Relaxed surfaces of MnTi3O8 (P2/m)

Miller indices refer to the conventional cell with roughly a = 12.1 Å, b = 3.7 Å, c = 6.5 Å, beta = 107.0°. A slab's termination, or an adsorbate's site, needn't be the most stable one. Unless it was free, the lattice is the bulk crystal's, which may come from another functional.

A (001) slab with H2O added as an adsorbate (2 H, 8 Mn, 65 O and 24 Ti atoms), relaxed in r2SCAN+U with the first 28 atoms held:
99
Lattice="7.4816 0 0 0 12.0586 0 0 0 25.5416" pbc="T T F"
O 1.867 7.951 6.062
O 5.608 7.951 6.062
O 3.738 1.866 6.204
O 7.478 1.866 6.204
O 3.739 5.729 6.343
O 7.48 5.729 6.342
O 3.737 10.227 6.302
O 7.478 10.227 6.301
O 1.867 11.807 6.309
O 5.608 11.807 6.309
O 1.868 4.122 6.415
O 5.609 4.122 6.416
Mn 3.738 0.115 6.57
Mn 7.479 0.116 6.57
Ti 1.869 6.161 6.625
Ti 5.61 6.161 6.626
Ti 1.866 9.696 6.622
Ti 5.607 9.697 6.622
Ti 3.738 3.624 6.801
Ti 7.479 3.624 6.801
O 3.738 0.229 8.344
O 7.479 0.228 8.344
O 1.868 6.311 8.432
O 5.61 6.312 8.432
O 1.866 9.523 8.385
O 5.608 9.524 8.385
O 3.737 3.546 8.551
O 7.48 3.547 8.551
Ti 3.738 0.06 10.084
Ti 7.479 0.065 10.085
Ti 1.863 6.036 10.183
Ti 5.613 6.035 10.184
Ti 1.867 9.659 10.206
Ti 5.61 9.66 10.205
O 3.738 10.133 10.254
O 7.479 10.136 10.253
Mn 3.738 3.694 10.374
Mn 7.479 3.699 10.375
O 1.868 4.06 10.356
O 5.608 4.06 10.353
O 7.479 5.642 10.543
O 1.868 11.752 10.52
O 5.608 11.753 10.52
O 3.738 5.643 10.571
O 3.738 1.877 10.731
O 7.48 1.882 10.727
O 1.861 7.86 10.727
O 5.615 7.862 10.725
O 3.738 3.745 12.309
O 7.479 3.752 12.317
O 1.866 9.818 12.313
O 5.61 9.819 12.313
O 1.862 5.925 12.545
O 5.614 5.927 12.533
O 3.739 12.039 12.476
O 7.48 12.039 12.466
O 1.87 1.564 12.684
O 5.608 1.564 12.684
Mn 3.738 1.93 12.663
Mn 7.48 1.935 12.659
O 3.737 7.541 12.776
O 7.478 7.543 12.811
Ti 1.865 8.017 12.833
Ti 5.609 8.017 12.827
Ti 1.867 11.643 12.849
Ti 5.611 11.644 12.848
Ti 3.74 5.562 12.957
Ti 7.478 5.555 13.028
O 3.739 2.082 14.491
O 7.48 2.057 14.474
O 5.583 8.182 14.647
O 1.866 11.37 14.603
O 5.613 11.372 14.603
O 3.757 5.393 14.701
O 1.886 8.186 14.652
O 7.467 5.416 14.762
Ti 0.001 1.981 16.223
Ti 3.739 2.002 16.237
Ti 1.868 8.001 16.409
Ti 5.596 8.004 16.403
Ti 1.871 11.521 16.407
Ti 5.608 11.524 16.406
Mn 3.73 5.519 16.468
O 1.875 1.496 16.629
O 5.606 1.501 16.629
Mn 0.007 5.531 16.584
O 1.887 5.899 16.737
O 3.732 7.475 16.731
O 7.471 7.474 16.709
O 7.48 11.95 16.697
O 3.741 11.953 16.693
O 0.017 3.707 16.833
O 5.574 5.901 16.794
O 3.737 3.767 16.853
O 1.866 9.739 16.99
O 5.606 9.739 16.987
H 0.1 4.512 18.686
O 7.414 5.471 18.659
H 6.452 5.553 18.749

A (001) slab with H2O added as an adsorbate (2 H, 8 Mn, 65 O and 24 Ti atoms), relaxed in r2SCAN+U with the first 28 atoms held:
99
Lattice="7.4816 0 0 0 12.0586 0 0 0 25.5416" pbc="T T F"
O 1.867 7.951 6.062
O 5.608 7.951 6.062
O 3.738 1.866 6.204
O 7.478 1.866 6.204
O 3.739 5.729 6.343
O 7.48 5.729 6.342
O 3.737 10.227 6.302
O 7.478 10.227 6.301
O 1.867 11.807 6.309
O 5.608 11.807 6.309
O 1.868 4.122 6.415
O 5.609 4.122 6.416
Mn 3.738 0.115 6.57
Mn 7.479 0.116 6.57
Ti 1.869 6.161 6.625
Ti 5.61 6.161 6.626
Ti 1.866 9.696 6.622
Ti 5.607 9.697 6.622
Ti 3.738 3.624 6.801
Ti 7.479 3.624 6.801
O 3.738 0.229 8.344
O 7.479 0.228 8.344
O 1.868 6.311 8.432
O 5.61 6.312 8.432
O 1.866 9.523 8.385
O 5.608 9.524 8.385
O 3.737 3.546 8.551
O 7.48 3.547 8.551
Ti 0.003 0.06 10.086
Ti 3.731 0.06 10.084
Ti 1.869 6.041 10.184
Ti 5.609 6.035 10.182
Ti 1.867 9.671 10.205
Ti 5.608 9.661 10.205
O 3.739 10.133 10.258
O 7.477 10.134 10.258
Mn 3.737 3.691 10.373
Mn 7.481 3.692 10.372
O 1.868 4.061 10.35
O 5.609 4.057 10.351
O 1.868 11.75 10.497
O 5.607 11.751 10.531
O 3.739 5.641 10.562
O 7.48 5.643 10.563
O 0.003 1.877 10.731
O 3.731 1.874 10.734
O 1.868 7.868 10.724
O 5.61 7.861 10.723
O 3.737 3.744 12.306
O 7.481 3.745 12.307
O 1.868 9.829 12.332
O 5.606 9.814 12.317
O 1.869 5.928 12.515
O 5.61 5.926 12.519
O 0.002 12.038 12.481
O 3.731 12.036 12.504
O 1.866 1.559 12.708
O 5.607 1.561 12.68
Mn 3.734 1.927 12.667
Mn 7.48 1.928 12.663
O 3.74 7.545 12.782
O 7.48 7.545 12.784
Ti 1.869 8.026 12.823
Ti 5.609 8.019 12.829
Ti 5.609 11.645 12.845
Ti 1.863 11.639 12.938
Ti 0 5.56 12.953
Ti 3.738 5.559 12.953
O 3.747 2.093 14.487
O 7.463 2.082 14.485
O 1.872 8.148 14.646
O 5.636 11.365 14.6
O 0.001 5.39 14.696
O 3.74 5.391 14.695
O 5.61 8.158 14.656
O 1.836 11.386 14.677
Ti 3.738 2.004 16.232
Ti 7.47 2.004 16.231
Ti 1.874 7.957 16.401
Ti 5.613 7.985 16.413
Ti 5.614 11.521 16.399
Mn 3.745 5.502 16.468
Mn 7.478 5.503 16.469
Ti 1.884 11.541 16.531
O 1.865 1.516 16.615
O 5.601 1.51 16.624
O 1.872 5.864 16.733
O 5.613 5.871 16.731
O 3.747 7.446 16.742
O 7.48 7.446 16.742
O 3.751 11.953 16.671
O 7.456 11.976 16.742
O 3.743 3.758 16.846
O 7.475 3.755 16.847
O 1.878 9.684 16.991
O 5.619 9.732 16.988
O 1.808 11.615 18.813
H 1.807 10.655 18.933
H 0.904 11.897 18.99

A (001) slab with H2O added as an adsorbate (2 H, 8 Mn, 65 O and 24 Ti atoms), relaxed in r2SCAN+U with the first 28 atoms held:
99
Lattice="7.4816 0 0 0 12.0586 0 0 0 25.5416" pbc="T T F"
O 1.867 7.951 6.062
O 5.608 7.951 6.062
O 3.738 1.866 6.204
O 7.478 1.866 6.204
O 3.739 5.729 6.343
O 7.48 5.729 6.342
O 3.737 10.227 6.302
O 7.478 10.227 6.301
O 1.867 11.807 6.309
O 5.608 11.807 6.309
O 1.868 4.122 6.415
O 5.609 4.122 6.416
Mn 3.738 0.115 6.57
Mn 7.479 0.116 6.57
Ti 1.869 6.161 6.625
Ti 5.61 6.161 6.626
Ti 1.866 9.696 6.622
Ti 5.607 9.697 6.622
Ti 3.738 3.624 6.801
Ti 7.479 3.624 6.801
O 3.738 0.229 8.344
O 7.479 0.228 8.344
O 1.868 6.311 8.432
O 5.61 6.312 8.432
O 1.866 9.523 8.385
O 5.608 9.524 8.385
O 3.737 3.546 8.551
O 7.48 3.547 8.551
Ti 3.738 0.06 10.083
Ti 7.48 0.06 10.082
Ti 1.86 6.034 10.183
Ti 5.616 6.033 10.184
Ti 1.867 9.654 10.206
Ti 5.61 9.656 10.205
O 7.479 10.138 10.248
O 3.738 10.133 10.253
Mn 3.738 3.698 10.374
Mn 7.479 3.706 10.375
O 1.869 4.06 10.358
O 5.607 4.059 10.355
O 7.48 5.638 10.516
O 1.868 11.754 10.522
O 5.609 11.755 10.522
O 3.738 5.643 10.571
O 3.739 1.879 10.731
O 7.479 1.881 10.729
O 1.852 7.859 10.727
O 5.624 7.861 10.725
O 3.739 3.746 12.311
O 7.478 3.748 12.319
O 1.862 9.817 12.307
O 5.614 9.818 12.306
O 5.615 5.929 12.542
O 3.738 12.04 12.463
O 7.479 12.038 12.471
Mn 7.479 1.934 12.642
O 1.863 5.927 12.557
O 1.868 1.565 12.687
O 5.609 1.565 12.688
Mn 3.738 1.935 12.659
O 3.738 7.542 12.766
O 7.479 7.543 12.844
Ti 1.862 8.009 12.834
Ti 5.614 8.01 12.827
Ti 1.871 11.637 12.835
Ti 5.606 11.638 12.833
Ti 3.74 5.569 12.963
Ti 7.477 5.545 13.088
O 3.737 2.086 14.494
O 7.48 2.072 14.483
O 1.913 8.219 14.647
O 5.561 8.217 14.642
O 1.897 11.365 14.593
O 5.581 11.365 14.592
O 3.762 5.419 14.71
O 7.461 5.393 14.793
Ti 0 1.861 16.197
Ti 3.738 2.035 16.237
Ti 1.884 8.017 16.401
Ti 5.589 8.025 16.394
Ti 1.901 11.509 16.393
Ti 5.579 11.513 16.39
Mn 3.731 5.561 16.477
O 1.874 1.498 16.635
O 5.608 1.506 16.627
O 7.48 11.96 16.627
Mn 7.478 5.641 16.716
O 1.909 5.966 16.741
O 3.739 7.521 16.719
O 7.474 7.535 16.669
O 3.741 11.959 16.691
O 3.734 3.792 16.83
O 5.57 5.967 16.805
O 0.039 3.676 16.952
O 1.87 9.765 17
O 5.608 9.766 16.997
H 0.14 3.736 17.918
O 0.043 5.606 18.557
H 6.624 5.786 18.854

A (001) slab with NH3 added as an adsorbate (3 H, 8 Mn, 1 N, 64 O and 24 Ti atoms), relaxed in r2SCAN+U with the first 28 atoms held:
100
Lattice="7.4816 0 0 0 12.0586 0 0 0 25.5416" pbc="T T F"
O 1.867 7.951 6.062
O 5.608 7.951 6.062
O 3.738 1.866 6.204
O 7.478 1.866 6.204
O 3.739 5.729 6.343
O 7.48 5.729 6.342
O 3.737 10.227 6.302
O 7.478 10.227 6.301
O 1.867 11.807 6.309
O 5.608 11.807 6.309
O 1.868 4.122 6.415
O 5.609 4.122 6.416
Mn 3.738 0.115 6.57
Mn 7.479 0.116 6.57
Ti 1.869 6.161 6.625
Ti 5.61 6.161 6.626
Ti 1.866 9.696 6.622
Ti 5.607 9.697 6.622
Ti 3.738 3.624 6.801
Ti 7.479 3.624 6.801
O 3.738 0.229 8.344
O 7.479 0.228 8.344
O 1.868 6.311 8.432
O 5.61 6.312 8.432
O 1.866 9.523 8.385
O 5.608 9.524 8.385
O 3.737 3.546 8.551
O 7.48 3.547 8.551
Ti 0.005 0.06 10.085
Ti 3.73 0.06 10.085
Ti 1.868 6.042 10.184
Ti 5.609 6.036 10.182
Ti 1.868 9.674 10.206
Ti 5.609 9.662 10.205
O 1.868 4.061 10.349
O 3.739 10.134 10.258
O 7.477 10.134 10.259
Mn 3.737 3.692 10.372
Mn 7.48 3.692 10.372
O 5.609 4.058 10.351
O 1.868 11.751 10.486
O 5.608 11.75 10.534
O 3.738 5.643 10.562
O 7.479 5.643 10.563
O 0.004 1.876 10.732
O 3.732 1.876 10.732
O 1.868 7.87 10.725
O 5.608 7.862 10.723
O 3.736 3.745 12.305
O 7.48 3.745 12.305
O 1.868 9.83 12.335
O 5.608 9.814 12.319
O 1.868 5.927 12.513
O 5.609 5.927 12.519
O 0.004 12.038 12.492
O 3.731 12.038 12.495
O 1.867 1.56 12.707
O 5.608 1.561 12.679
Mn 0.001 1.927 12.662
Mn 3.733 1.927 12.663
O 3.739 7.545 12.784
O 7.478 7.545 12.783
Ti 1.867 8.028 12.82
Ti 5.608 8.02 12.828
Ti 5.609 11.647 12.842
Ti 3.736 5.559 12.953
Ti 7.48 5.56 12.953
Ti 1.867 11.639 12.96
O 3.747 2.092 14.484
O 7.468 2.09 14.484
O 1.868 8.135 14.644
O 5.61 11.369 14.601
O 3.737 5.389 14.697
O 7.48 5.389 14.696
O 5.609 8.162 14.659
O 1.866 11.401 14.689
Ti 3.737 2.007 16.227
Ti 7.478 2.005 16.228
Ti 1.868 7.951 16.398
Ti 5.609 7.989 16.413
Ti 5.606 11.528 16.396
Mn 3.743 5.503 16.469
Mn 7.473 5.502 16.469
O 1.867 1.538 16.631
O 5.607 1.514 16.622
Ti 1.865 11.526 16.578
O 1.868 5.862 16.736
O 5.609 5.872 16.734
O 3.742 7.447 16.747
O 7.475 7.445 16.746
O 3.756 11.969 16.718
O 7.459 11.973 16.717
O 3.748 3.759 16.856
O 7.47 3.758 16.855
O 1.864 9.681 16.976
O 5.609 9.735 16.997
N 1.872 11.665 18.838
H 1.845 0.558 19.184
H 1.069 11.164 19.197
H 2.707 11.211 19.187

A (001) slab with NH3 added as an adsorbate (3 H, 8 Mn, 1 N, 64 O and 24 Ti atoms), relaxed in r2SCAN+U with the first 28 atoms held:
100
Lattice="7.4816 0 0 0 12.0586 0 0 0 25.5416" pbc="T T F"
O 1.867 7.951 6.062
O 5.608 7.951 6.062
O 3.738 1.866 6.204
O 7.478 1.866 6.204
O 3.739 5.729 6.343
O 7.48 5.729 6.342
O 3.737 10.227 6.302
O 7.478 10.227 6.301
O 1.867 11.807 6.309
O 5.608 11.807 6.309
O 1.868 4.122 6.415
O 5.609 4.122 6.416
Mn 3.738 0.115 6.57
Mn 7.479 0.116 6.57
Ti 1.869 6.161 6.625
Ti 5.61 6.161 6.626
Ti 1.866 9.696 6.622
Ti 5.607 9.697 6.622
Ti 3.738 3.624 6.801
Ti 7.479 3.624 6.801
O 3.738 0.229 8.344
O 7.479 0.228 8.344
O 1.868 6.311 8.432
O 5.61 6.312 8.432
O 1.866 9.523 8.385
O 5.608 9.524 8.385
O 3.737 3.546 8.551
O 7.48 3.547 8.551
Ti 3.737 0.06 10.083
Ti 7.48 0.059 10.083
Ti 1.869 6.05 10.185
Ti 5.609 6.037 10.185
Ti 1.869 9.643 10.214
Ti 5.61 9.662 10.204
O 5.609 4.063 10.345
O 0 10.134 10.256
O 3.737 10.134 10.256
Mn -0.001 3.695 10.371
Mn 3.737 3.695 10.371
O 1.869 4.061 10.358
O 1.868 11.75 10.528
O 5.608 11.752 10.519
O 0 5.646 10.568
O 3.737 5.646 10.567
O 3.745 1.878 10.728
O 7.473 1.878 10.728
O 1.869 7.858 10.732
O 5.61 7.868 10.722
O 3.741 3.748 12.303
O 7.478 3.748 12.303
O 1.869 9.815 12.336
O 5.609 9.823 12.314
O 1.87 5.934 12.545
O 5.611 5.936 12.501
O 3.741 12.045 12.472
O 7.477 12.045 12.472
O 1.868 1.573 12.666
O 5.609 1.568 12.7
Mn 0 1.936 12.659
Mn 3.737 1.936 12.66
O 3.744 7.55 12.803
O 7.479 7.55 12.803
Ti 5.611 8.025 12.826
Ti 1.868 11.644 12.832
Ti 5.609 11.648 12.849
Ti 3.741 5.566 12.949
Ti 7.481 5.567 12.95
Ti 1.87 8.026 12.923
O 0.011 2.09 14.484
O 3.726 2.09 14.484
O 1.867 11.407 14.589
O 5.608 11.366 14.604
O 3.764 5.369 14.687
O 7.457 5.371 14.689
O 1.873 8.123 14.72
O 5.616 8.18 14.652
Ti 3.743 2.009 16.23
Ti 7.476 2.009 16.229
Ti 5.614 7.989 16.402
Ti 5.607 11.527 16.403
Ti 1.865 11.56 16.386
Mn 3.742 5.503 16.454
Mn 7.479 5.502 16.456
O 1.869 1.523 16.634
O 5.609 1.514 16.616
Ti 1.872 7.995 16.551
O 1.87 5.836 16.718
O 5.611 5.873 16.736
O 3.761 7.445 16.74
O 3.742 11.972 16.699
O 7.473 11.973 16.699
O 7.466 7.446 16.751
O 3.751 3.76 16.853
O 7.47 3.759 16.853
O 5.61 9.737 16.999
O 1.862 9.792 16.956
N 1.873 7.833 18.858
H 1.872 6.881 19.206
H 1.057 8.317 19.215
H 2.7 8.31 19.199

A (001) slab with NH3 added as an adsorbate (3 H, 8 Mn, 1 N, 64 O and 24 Ti atoms), relaxed in r2SCAN+U with the first 28 atoms held:
100
Lattice="7.4816 0 0 0 12.0586 0 0 0 25.5416" pbc="T T F"
O 1.867 7.951 6.062
O 5.608 7.951 6.062
O 3.738 1.866 6.204
O 7.478 1.866 6.204
O 3.739 5.729 6.343
O 7.48 5.729 6.342
O 3.737 10.227 6.302
O 7.478 10.227 6.301
O 1.867 11.807 6.309
O 5.608 11.807 6.309
O 1.868 4.122 6.415
O 5.609 4.122 6.416
Mn 3.738 0.115 6.57
Mn 7.479 0.116 6.57
Ti 1.869 6.161 6.625
Ti 5.61 6.161 6.626
Ti 1.866 9.696 6.622
Ti 5.607 9.697 6.622
Ti 3.738 3.624 6.801
Ti 7.479 3.624 6.801
O 3.738 0.229 8.344
O 7.479 0.228 8.344
O 1.868 6.311 8.432
O 5.61 6.312 8.432
O 1.866 9.523 8.385
O 5.608 9.524 8.385
O 3.737 3.546 8.551
O 7.48 3.547 8.551
Ti 3.739 0.064 10.087
Ti 7.479 0.073 10.084
Ti 1.868 6.035 10.182
Ti 5.609 6.034 10.182
Ti 1.867 9.662 10.205
Ti 5.611 9.661 10.204
O 3.739 10.14 10.251
O 7.479 10.14 10.256
Mn 3.738 3.692 10.373
Mn 7.48 3.681 10.382
O 1.868 4.057 10.353
O 5.61 4.055 10.355
O 1.866 11.756 10.525
O 5.611 11.758 10.524
O 3.739 5.642 10.558
O 7.479 5.639 10.57
O 3.736 1.88 10.734
O 1.872 7.862 10.717
O 5.606 7.862 10.717
O 0.002 1.873 10.751
O 3.739 3.749 12.308
O 7.481 3.745 12.324
O 1.87 9.818 12.307
O 5.608 9.819 12.308
O 1.871 5.935 12.513
O 5.606 5.933 12.512
O 0 12.039 12.506
O 3.74 12.046 12.459
O 1.872 1.567 12.711
O 5.61 1.568 12.698
Mn 0 1.933 12.721
Mn 3.741 1.935 12.669
O 3.739 7.549 12.786
O 7.479 7.556 12.769
Ti 1.868 8.025 12.826
Ti 5.609 8.026 12.826
Ti 1.872 11.647 12.843
Ti 5.609 11.648 12.843
Ti 7.479 5.568 12.937
Ti 3.74 5.564 12.952
O 3.75 2.086 14.489
O 7.479 2.054 14.542
O 1.866 8.168 14.649
O 5.613 8.169 14.649
O 1.908 11.34 14.59
O 5.574 11.348 14.591
O 3.738 5.389 14.694
O 7.477 5.429 14.676
Ti 3.744 1.991 16.231
Ti 0.002 1.992 16.339
Mn 7.477 5.536 16.446
Ti 1.87 7.99 16.408
Ti 5.609 7.991 16.408
Ti 1.878 11.504 16.386
Ti 5.605 11.504 16.389
Mn 3.737 5.512 16.465
O 1.895 1.475 16.618
O 5.594 1.476 16.634
O 1.865 5.884 16.732
O 5.609 5.885 16.732
O 3.739 7.453 16.736
O 7.48 7.475 16.744
O 0.003 11.896 16.666
O 3.743 11.933 16.708
O 7.478 3.806 16.808
O 3.742 3.755 16.856
O 1.884 9.725 16.995
O 5.598 9.725 16.995
N 7.469 1.946 18.675
H 0.831 2.414 18.986
H 6.666 2.48 18.987
H 7.432 1.018 19.08

A (001) slab with NH3 added as an adsorbate (3 H, 8 Mn, 1 N, 64 O and 24 Ti atoms), relaxed in r2SCAN+U with the first 28 atoms held:
100
Lattice="7.4816 0 0 0 12.0586 0 0 0 25.5416" pbc="T T F"
O 1.867 7.951 6.062
O 5.608 7.951 6.062
O 3.738 1.866 6.204
O 7.478 1.866 6.204
O 3.739 5.729 6.343
O 7.48 5.729 6.342
O 3.737 10.227 6.302
O 7.478 10.227 6.301
O 1.867 11.807 6.309
O 5.608 11.807 6.309
O 1.868 4.122 6.415
O 5.609 4.122 6.416
Mn 3.738 0.115 6.57
Mn 7.479 0.116 6.57
Ti 1.869 6.161 6.625
Ti 5.61 6.161 6.626
Ti 1.866 9.696 6.622
Ti 5.607 9.697 6.622
Ti 3.738 3.624 6.801
Ti 7.479 3.624 6.801
O 3.738 0.229 8.344
O 7.479 0.228 8.344
O 1.868 6.311 8.432
O 5.61 6.312 8.432
O 1.866 9.523 8.385
O 5.608 9.524 8.385
O 3.737 3.546 8.551
O 7.48 3.547 8.551
Ti 3.738 0.061 10.083
Ti 7.479 0.065 10.085
Ti 1.862 6.034 10.183
Ti 5.614 6.034 10.183
Ti 1.867 9.66 10.204
Ti 5.61 9.66 10.204
O 3.738 10.135 10.253
O 7.479 10.136 10.253
Mn 3.738 3.695 10.374
Mn 7.479 3.7 10.375
O 1.869 4.059 10.356
O 5.608 4.059 10.354
O 7.479 5.641 10.535
O 1.868 11.752 10.521
O 5.608 11.753 10.52
O 3.738 5.642 10.571
O 3.739 1.877 10.732
O 7.48 1.882 10.726
O 1.865 7.861 10.725
O 5.611 7.862 10.725
O 3.738 3.744 12.31
O 7.478 3.75 12.319
O 1.867 9.819 12.313
O 5.609 9.819 12.313
O 1.864 5.927 12.538
O 5.612 5.927 12.538
O 3.738 12.038 12.478
O 7.479 12.036 12.463
O 1.87 1.563 12.684
O 5.607 1.563 12.683
Mn 3.738 1.93 12.663
Mn 7.479 1.934 12.658
O 3.739 7.543 12.786
O 7.479 7.546 12.801
Ti 1.863 8.015 12.823
Ti 5.613 8.015 12.823
Ti 1.866 11.643 12.847
Ti 5.611 11.643 12.848
Ti 3.738 5.562 12.957
Ti 7.479 5.554 13.039
O 7.479 2.041 14.471
O 3.739 2.084 14.494
O 1.872 8.186 14.647
O 5.606 8.185 14.648
O 1.863 11.369 14.604
O 5.613 11.369 14.604
O 3.738 5.389 14.703
O 7.479 5.439 14.763
Ti 3.738 2.002 16.238
Ti 7.479 1.983 16.222
Ti 1.873 8.002 16.399
Ti 5.606 8.002 16.4
Ti 1.868 11.52 16.405
Ti 5.607 11.52 16.406
Mn 3.738 5.521 16.469
O 1.874 1.495 16.634
O 5.603 1.495 16.635
Mn 7.479 5.522 16.62
O 3.739 7.482 16.723
O 7.479 11.942 16.704
O 3.739 11.952 16.696
O 7.48 3.704 16.804
O 1.9 5.907 16.777
O 5.578 5.906 16.777
O 7.48 7.485 16.758
O 3.738 3.769 16.867
O 1.872 9.736 16.997
O 5.606 9.736 16.997
N 0.001 5.468 18.667
H 0.825 4.941 18.932
H 6.647 4.964 18.939
H 0.015 6.393 19.079

A (001) slab (8 Mn, 64 O and 24 Ti atoms), relaxed in r2SCAN+U with the first 28 atoms held:
96
Lattice="7.4816 0 0 0 12.0586 0 0 0 25.5416" pbc="T T F"
O 1.867 7.951 6.062
O 5.608 7.951 6.062
O 3.738 1.866 6.204
O 7.478 1.866 6.204
O 3.739 5.729 6.343
O 7.48 5.729 6.342
O 3.737 10.227 6.302
O 7.478 10.227 6.301
O 1.867 11.807 6.309
O 5.608 11.807 6.309
O 1.868 4.122 6.415
O 5.609 4.122 6.416
Mn 3.738 0.115 6.57
Mn 7.479 0.116 6.57
Ti 1.869 6.161 6.625
Ti 5.61 6.161 6.626
Ti 1.866 9.696 6.622
Ti 5.607 9.697 6.622
Ti 3.738 3.624 6.801
Ti 7.479 3.624 6.801
O 3.738 0.229 8.344
O 7.479 0.228 8.344
O 1.868 6.311 8.432
O 5.61 6.312 8.432
O 1.866 9.523 8.385
O 5.608 9.524 8.385
O 3.737 3.546 8.551
O 7.48 3.547 8.551
Ti 3.738 0.062 10.085
Ti 7.479 0.063 10.085
Ti 1.868 6.039 10.183
Ti 5.609 6.039 10.183
Ti 1.868 9.661 10.206
Ti 5.609 9.661 10.206
O 3.738 10.136 10.254
O 7.479 10.136 10.256
Mn 3.738 3.692 10.374
Mn 7.479 3.693 10.373
O 1.868 4.059 10.353
O 5.609 4.059 10.351
O 1.868 11.753 10.52
O 5.609 11.753 10.52
O 3.738 5.642 10.562
O 7.479 5.642 10.56
O 3.739 1.877 10.733
O 7.479 1.878 10.732
O 1.869 7.863 10.723
O 5.608 7.863 10.723
O 3.738 3.746 12.309
O 7.478 3.746 12.308
O 1.868 9.819 12.318
O 5.608 9.819 12.318
O 1.869 5.93 12.519
O 5.608 5.93 12.519
O 3.738 12.039 12.48
O 7.479 12.04 12.479
O 1.868 1.564 12.69
O 5.609 1.564 12.69
Mn 3.738 1.931 12.669
Mn 7.479 1.931 12.669
O 3.738 7.547 12.79
O 7.479 7.549 12.784
Ti 1.867 8.021 12.837
Ti 5.609 8.021 12.837
Ti 1.868 11.644 12.859
Ti 5.608 11.644 12.859
Ti 3.738 5.562 12.958
Ti 7.479 5.562 12.956
O 3.738 2.078 14.491
O 7.479 2.075 14.49
O 1.866 11.371 14.61
O 5.611 11.371 14.61
O 3.739 5.393 14.697
O 7.48 5.396 14.696
O 1.864 8.159 14.658
O 5.613 8.159 14.658
Ti 3.738 1.999 16.241
Ti 7.479 2 16.241
Ti 1.869 7.986 16.419
Ti 5.609 7.986 16.419
Ti 1.867 11.522 16.417
Ti 5.608 11.522 16.417
Mn 3.739 5.508 16.472
Mn 7.479 5.509 16.472
O 1.867 1.501 16.628
O 5.61 1.501 16.628
O 1.867 5.875 16.734
O 5.611 5.875 16.734
O 3.739 7.453 16.735
O 7.48 7.454 16.738
O 3.738 11.954 16.697
O 7.479 11.953 16.7
O 3.74 3.757 16.839
O 7.48 3.757 16.838
O 1.871 9.731 16.98
O 5.605 9.731 16.98
